Relaxed structures: P63/mmc Mg(0001) on P-4m2 InGaSb2(100) [zincblende (110)]

16 cells of Mg(0001) on 5 of InGaSb2(100), with [11-20] along [001]; the film is strained by +2.1% and +1.7% in the plane and −0.8% along its normal. The learned potential PET-MAD placed the film on the substrate, for up to three pairs of terminations. DFT then relaxed up to 6 Å on each side of the interface, with the rest of the substrate held and the rest of the film rigid, and the same atoms of each slab alone.

The interface (Ga25In25Mg80Sb50), relaxed in r2SCAN+rVV10:
180
Lattice="0 6.3882 0 -22.2233 0 0 0 0 46.08" pbc="T T F"
Sb -17.781 1.559 6.516
Sb -13.336 1.559 6.516
Sb -8.892 1.559 6.516
Sb -4.447 1.559 6.516
Sb -0.003 1.559 6.516
Ga -20.004 2.757 7.376
Ga -15.559 2.757 7.376
Ga -11.115 2.757 7.376
Ga -6.67 2.757 7.376
Ga -2.225 2.757 7.376
In -22.221 0.079 8.948
In -17.776 0.079 8.948
In -13.331 0.079 8.948
In -8.887 0.079 8.948
In -4.442 0.079 8.948
Sb -20.002 4.736 9.109
Sb -15.557 4.736 9.109
Sb -11.112 4.736 9.109
Sb -6.668 4.736 9.109
Sb -2.223 4.736 9.109
Sb -17.779 1.708 11.276
Sb -13.334 1.708 11.276
Sb -8.889 1.708 11.276
Sb -4.445 1.708 11.276
Sb 0 1.708 11.276
Ga -20.001 3.194 11.276
Ga -15.556 3.194 11.276
Ga -11.112 3.194 11.276
Ga -6.667 3.194 11.276
Ga -2.222 3.194 11.276
In -17.779 0 13.499
In -13.334 0 13.499
In -8.889 0 13.499
In -4.445 0 13.499
In 0 0 13.499
Sb -20.001 4.681 13.499
Sb -15.556 4.681 13.499
Sb -11.112 4.681 13.499
Sb -6.667 4.681 13.499
Sb -2.222 4.681 13.499
Sb -17.779 1.708 15.721
Sb -13.334 1.708 15.721
Sb -8.889 1.708 15.721
Sb -4.445 1.708 15.721
Sb 0 1.708 15.721
Ga -20.001 3.194 15.721
Ga -15.556 3.194 15.721
Ga -11.112 3.194 15.721
Ga -6.667 3.194 15.721
Ga -2.222 3.194 15.721
In -17.779 0 17.943
In -13.334 0 17.943
In -8.889 0 17.943
In -4.445 0 17.943
In 0 0 17.943
Sb -20.001 4.681 17.943
Sb -15.556 4.681 17.943
Sb -11.112 4.681 17.943
Sb -6.667 4.681 17.943
Sb -2.222 4.681 17.943
Sb -17.779 1.708 20.166
Sb -13.334 1.708 20.166
Sb -8.889 1.708 20.166
Sb -4.445 1.708 20.166
Sb 0 1.708 20.166
Ga -20.001 3.194 20.166
Ga -15.556 3.194 20.166
Ga -11.112 3.194 20.166
Ga -6.667 3.194 20.166
Ga -2.222 3.194 20.166
Sb -2.228 4.742 22.341
In -13.336 6.334 22.342
In -22.206 0.03 22.419
In -4.472 0.034 22.422
Sb -20.007 4.671 22.389
Sb -15.569 4.665 22.367
Sb -11.103 4.664 22.37
Sb -6.668 4.672 22.39
In -17.8 6.374 22.384
In -8.873 6.378 22.388
Ga -15.546 3.065 24.485
Ga -11.134 3.066 24.492
Sb -13.342 1.571 24.606
Sb -17.793 1.675 24.62
Sb -8.881 1.683 24.626
Sb -4.454 1.816 24.611
Sb -0.007 1.815 24.605
Ga -2.232 3.305 24.56
Ga -19.981 3.256 24.656
Ga -6.695 3.273 24.667
Sb -15.538 4.307 26.847
Sb -11.162 4.34 26.837
Sb -2.219 4.819 26.778
In -17.534 0.099 26.945
Sb -19.963 4.824 26.851
Sb -6.717 4.845 26.869
In -13.359 6.314 26.929
In -9.161 0.124 26.958
In -4.423 0.33 26.967
In -0.013 0.326 26.959
Mg -16.161 2.214 29.027
Mg -10.539 2.236 29.059
Mg -13.329 3.902 29.063
Mg -2.21 0.402 29.286
Mg -21.695 1.986 29.348
Mg -2.224 3.54 29.325
Mg -7.734 3.647 29.291
Mg -18.916 3.681 29.302
Mg -18.931 0.56 29.442
Mg -4.977 1.989 29.351
Mg -21.654 5.174 29.402
Mg -5.005 5.158 29.407
Mg -16.134 5.488 29.444
Mg -10.565 5.469 29.45
Mg -7.743 0.542 29.456
Mg -13.379 0.793 29.573
Mg -17.892 2.12 31.844
Mg -15.12 3.693 31.776
Mg -9.577 3.729 31.786
Mg -20.74 0.442 31.898
Mg -4.047 0.44 31.9
Mg -15.2 0.555 31.915
Mg -9.616 0.571 31.919
Mg -1.291 2.033 31.866
Mg -6.808 2.111 31.877
Mg -12.3 2.232 31.85
Mg -20.721 3.622 31.875
Mg -4.049 3.635 31.856
Mg -17.964 5.283 31.866
Mg -6.844 5.304 31.885
Mg -1.294 5.255 31.852
Mg -12.416 5.357 31.86
Mg -18.876 0.494 34.407
Mg -13.32 0.494 34.407
Mg -7.765 0.494 34.407
Mg -2.209 0.494 34.407
Mg -21.654 2.091 34.407
Mg -16.098 2.091 34.407
Mg -10.543 2.091 34.407
Mg -4.987 2.091 34.407
Mg -18.876 3.688 34.407
Mg -13.32 3.688 34.407
Mg -7.765 3.688 34.407
Mg -2.209 3.688 34.407
Mg -21.654 5.285 34.407
Mg -16.098 5.285 34.407
Mg -10.543 5.285 34.407
Mg -4.987 5.285 34.407
Mg -20.725 0.491 36.981
Mg -15.169 0.491 36.981
Mg -9.613 0.491 36.981
Mg -4.057 0.491 36.981
Mg -17.947 2.088 36.981
Mg -12.391 2.088 36.981
Mg -6.835 2.088 36.981
Mg -1.279 2.088 36.981
Mg -20.725 3.685 36.981
Mg -15.169 3.685 36.981
Mg -9.613 3.685 36.981
Mg -4.057 3.685 36.981
Mg -17.947 5.282 36.981
Mg -12.391 5.282 36.981
Mg -6.835 5.282 36.981
Mg -1.279 5.282 36.981
Mg -18.876 0.494 39.572
Mg -13.32 0.494 39.572
Mg -7.764 0.494 39.572
Mg -2.209 0.494 39.572
Mg -21.654 2.091 39.572
Mg -16.098 2.091 39.572
Mg -10.542 2.091 39.572
Mg -4.987 2.091 39.572
Mg -18.876 3.688 39.572
Mg -13.32 3.688 39.572
Mg -7.764 3.688 39.572
Mg -2.209 3.688 39.572
Mg -21.654 5.285 39.572
Mg -16.098 5.285 39.572
Mg -10.542 5.285 39.572
Mg -4.987 5.285 39.572

The strained slab of P63/mmc Mg(0001) alone (Mg80), relaxed in r2SCAN+rVV10:
80
Lattice="0 6.3882 0 -22.2233 0 0 0 0 24" pbc="T T F"
Mg -18.879 0.508 6.837
Mg -13.322 0.508 6.837
Mg -7.767 0.51 6.838
Mg -2.208 0.51 6.841
Mg -21.656 2.107 6.837
Mg -16.102 2.105 6.839
Mg -10.547 2.104 6.838
Mg -4.99 2.107 6.837
Mg -18.875 3.7 6.836
Mg -13.322 3.701 6.84
Mg -7.769 3.703 6.838
Mg -2.209 3.704 6.837
Mg -21.653 5.3 6.837
Mg -16.099 5.299 6.838
Mg -10.544 5.299 6.836
Mg -4.987 5.301 6.837
Mg -20.726 0.509 9.428
Mg -15.167 0.506 9.429
Mg -9.611 0.504 9.429
Mg -4.058 0.506 9.43
Mg -17.947 2.103 9.43
Mg -12.39 2.101 9.432
Mg -6.834 2.103 9.429
Mg -1.281 2.105 9.429
Mg -20.723 3.701 9.427
Mg -15.171 3.7 9.43
Mg -9.612 3.697 9.429
Mg -4.055 3.7 9.428
Mg -17.948 5.3 9.429
Mg -12.391 5.297 9.428
Mg -6.834 5.296 9.428
Mg -1.277 5.299 9.429
Mg -18.878 0.508 11.999
Mg -13.322 0.508 11.999
Mg -7.766 0.508 11.999
Mg -2.21 0.508 11.999
Mg -21.655 2.106 11.999
Mg -16.1 2.106 11.999
Mg -10.544 2.106 11.999
Mg -4.988 2.106 11.999
Mg -18.878 3.703 11.999
Mg -13.322 3.703 11.999
Mg -7.766 3.703 11.999
Mg -2.21 3.703 11.999
Mg -21.655 5.3 11.999
Mg -16.1 5.3 11.999
Mg -10.544 5.3 11.999
Mg -4.988 5.3 11.999
Mg -20.726 0.505 14.573
Mg -15.17 0.505 14.573
Mg -9.614 0.505 14.573
Mg -4.059 0.505 14.573
Mg -17.948 2.102 14.573
Mg -12.392 2.102 14.573
Mg -6.836 2.102 14.573
Mg -1.281 2.102 14.573
Mg -20.726 3.699 14.573
Mg -15.17 3.699 14.573
Mg -9.614 3.699 14.573
Mg -4.059 3.699 14.573
Mg -17.948 5.296 14.573
Mg -12.392 5.296 14.573
Mg -6.836 5.296 14.573
Mg -1.281 5.296 14.573
Mg -18.877 0.508 17.164
Mg -13.321 0.508 17.164
Mg -7.766 0.508 17.164
Mg -2.21 0.508 17.164
Mg -21.655 2.105 17.164
Mg -16.099 2.105 17.164
Mg -10.543 2.105 17.164
Mg -4.988 2.105 17.164
Mg -18.877 3.702 17.164
Mg -13.321 3.702 17.164
Mg -7.766 3.702 17.164
Mg -2.21 3.702 17.164
Mg -21.655 5.299 17.164
Mg -16.099 5.299 17.164
Mg -10.543 5.299 17.164
Mg -4.988 5.299 17.164

The interface (Ga25In25Mg80Sb50), relaxed in r2SCAN+rVV10:
180
Lattice="0 6.3882 0 -22.2233 0 0 0 0 46.08" pbc="T T F"
Sb -20.008 4.46 6.632
Sb -15.563 4.46 6.632
Sb -11.119 4.46 6.632
Sb -6.674 4.46 6.632
Sb -2.229 4.46 6.632
In -17.786 5.939 7.382
In -13.341 5.939 7.382
In -8.896 5.939 7.382
In -4.452 5.939 7.382
In -0.007 5.939 7.382
Ga -19.996 3.246 9.014
Ga -15.551 3.246 9.014
Ga -11.106 3.246 9.014
Ga -6.662 3.246 9.014
Ga -2.217 3.246 9.014
Sb -22.22 1.752 9.074
Sb -17.775 1.752 9.074
Sb -13.331 1.752 9.074
Sb -8.886 1.752 9.074
Sb -4.441 1.752 9.074
In -17.779 0 11.292
In -13.334 0 11.292
In -8.889 0 11.292
In -4.445 0 11.292
In 0 0 11.292
Sb -20.001 4.681 11.292
Sb -15.556 4.681 11.292
Sb -11.112 4.681 11.292
Sb -6.667 4.681 11.292
Sb -2.222 4.681 11.292
Sb -17.779 1.708 13.514
Sb -13.334 1.708 13.514
Sb -8.889 1.708 13.514
Sb -4.445 1.708 13.514
Sb 0 1.708 13.514
Ga -20.001 3.194 13.514
Ga -15.556 3.194 13.514
Ga -11.112 3.194 13.514
Ga -6.667 3.194 13.514
Ga -2.222 3.194 13.514
In -17.779 0 15.736
In -13.334 0 15.736
In -8.889 0 15.736
In -4.445 0 15.736
In 0 0 15.736
Sb -20.001 4.681 15.736
Sb -15.556 4.681 15.736
Sb -11.112 4.681 15.736
Sb -6.667 4.681 15.736
Sb -2.222 4.681 15.736
Sb -17.779 1.708 17.959
Sb -13.334 1.708 17.959
Sb -8.889 1.708 17.959
Sb -4.445 1.708 17.959
Sb 0 1.708 17.959
Ga -20.001 3.194 17.959
Ga -15.556 3.194 17.959
Ga -11.112 3.194 17.959
Ga -6.667 3.194 17.959
Ga -2.222 3.194 17.959
In -17.779 0 20.181
In -13.334 0 20.181
In -8.889 0 20.181
In -4.445 0 20.181
In 0 0 20.181
Sb -20.001 4.681 20.181
Sb -15.556 4.681 20.181
Sb -11.112 4.681 20.181
Sb -6.667 4.681 20.181
Sb -2.222 4.681 20.181
Sb -17.79 1.738 22.399
Sb -13.348 1.691 22.422
Sb -8.902 1.666 22.42
Sb -4.443 1.696 22.412
Sb -0.005 1.727 22.409
Ga -6.671 3.147 22.366
Ga -20.014 3.219 22.395
Ga -15.573 3.194 22.387
Ga -11.128 3.157 22.376
Ga -2.213 3.194 22.387
Sb -20.025 4.862 24.509
In -8.912 6.167 24.506
Sb -6.67 4.511 24.635
Sb -15.594 4.719 24.574
Sb -2.206 4.707 24.582
In -13.3 6.295 24.593
In -4.497 6.282 24.561
In -17.77 0.128 24.69
In -0.05 0.14 24.722
Sb -11.144 4.5 24.664
Sb -8.877 1.327 26.857
Sb -13.475 1.49 26.944
Sb -4.372 1.478 26.905
Sb -22.178 2 26.906
Sb -17.878 1.985 26.869
Ga -6.727 3.098 26.946
Ga -15.519 3.511 26.937
Ga -2.361 3.494 26.943
Ga -20.006 3.793 26.897
Ga -11.054 3.076 26.986
Mg -14.571 5.708 28.903
Mg -3.431 5.747 28.922
Mg -17.312 4.045 29.14
Mg -20.119 5.515 29.125
Mg -11.739 1.085 29.246
Mg -6.243 1.11 29.166
Mg -20.108 2.317 29.236
Mg -0.674 4.057 29.186
Mg -9.007 5.944 29.165
Mg -17.343 0.771 29.339
Mg -0.659 0.755 29.326
Mg -9.021 2.85 29.275
Mg -11.758 4.346 29.279
Mg -6.257 4.34 29.294
Mg -14.559 2.613 29.395
Mg -3.45 2.608 29.395
Mg -2.499 0.951 31.727
Mg -8.04 1.066 31.736
Mg -21.956 2.526 31.75
Mg -19.141 4.054 31.722
Mg -13.589 4.19 31.736
Mg -21.901 5.672 31.745
Mg -16.331 5.668 31.711
Mg -5.226 5.839 31.693
Mg -19.192 0.847 31.753
Mg -13.612 0.945 31.764
Mg -16.413 2.506 31.762
Mg -10.848 2.611 31.766
Mg -5.304 2.625 31.766
Mg -2.482 4.195 31.777
Mg -8.061 4.273 31.778
Mg -10.799 5.833 31.751
Mg -17.319 0.967 34.287
Mg -11.763 0.967 34.287
Mg -6.207 0.967 34.287
Mg -0.651 0.967 34.287
Mg -20.097 2.564 34.287
Mg -14.541 2.564 34.287
Mg -8.985 2.564 34.287
Mg -3.429 2.564 34.287
Mg -17.319 4.161 34.287
Mg -11.763 4.161 34.287
Mg -6.207 4.161 34.287
Mg -0.651 4.161 34.287
Mg -20.097 5.758 34.287
Mg -14.541 5.758 34.287
Mg -8.985 5.758 34.287
Mg -3.429 5.758 34.287
Mg -19.167 0.964 36.861
Mg -13.611 0.964 36.861
Mg -8.056 0.964 36.861
Mg -2.5 0.964 36.861
Mg -21.945 2.561 36.861
Mg -16.389 2.561 36.861
Mg -10.834 2.561 36.861
Mg -5.278 2.561 36.861
Mg -19.167 4.158 36.861
Mg -13.611 4.158 36.861
Mg -8.056 4.158 36.861
Mg -2.5 4.158 36.861
Mg -21.945 5.755 36.861
Mg -16.389 5.755 36.861
Mg -10.834 5.755 36.861
Mg -5.278 5.755 36.861
Mg -17.319 0.967 39.452
Mg -11.763 0.967 39.452
Mg -6.207 0.967 39.452
Mg -0.651 0.967 39.452
Mg -20.096 2.563 39.452
Mg -14.541 2.563 39.452
Mg -8.985 2.563 39.452
Mg -3.429 2.563 39.452
Mg -17.319 4.161 39.452
Mg -11.763 4.161 39.452
Mg -6.207 4.161 39.452
Mg -0.651 4.161 39.452
Mg -20.096 5.758 39.452
Mg -14.541 5.758 39.452
Mg -8.985 5.758 39.452
Mg -3.429 5.758 39.452
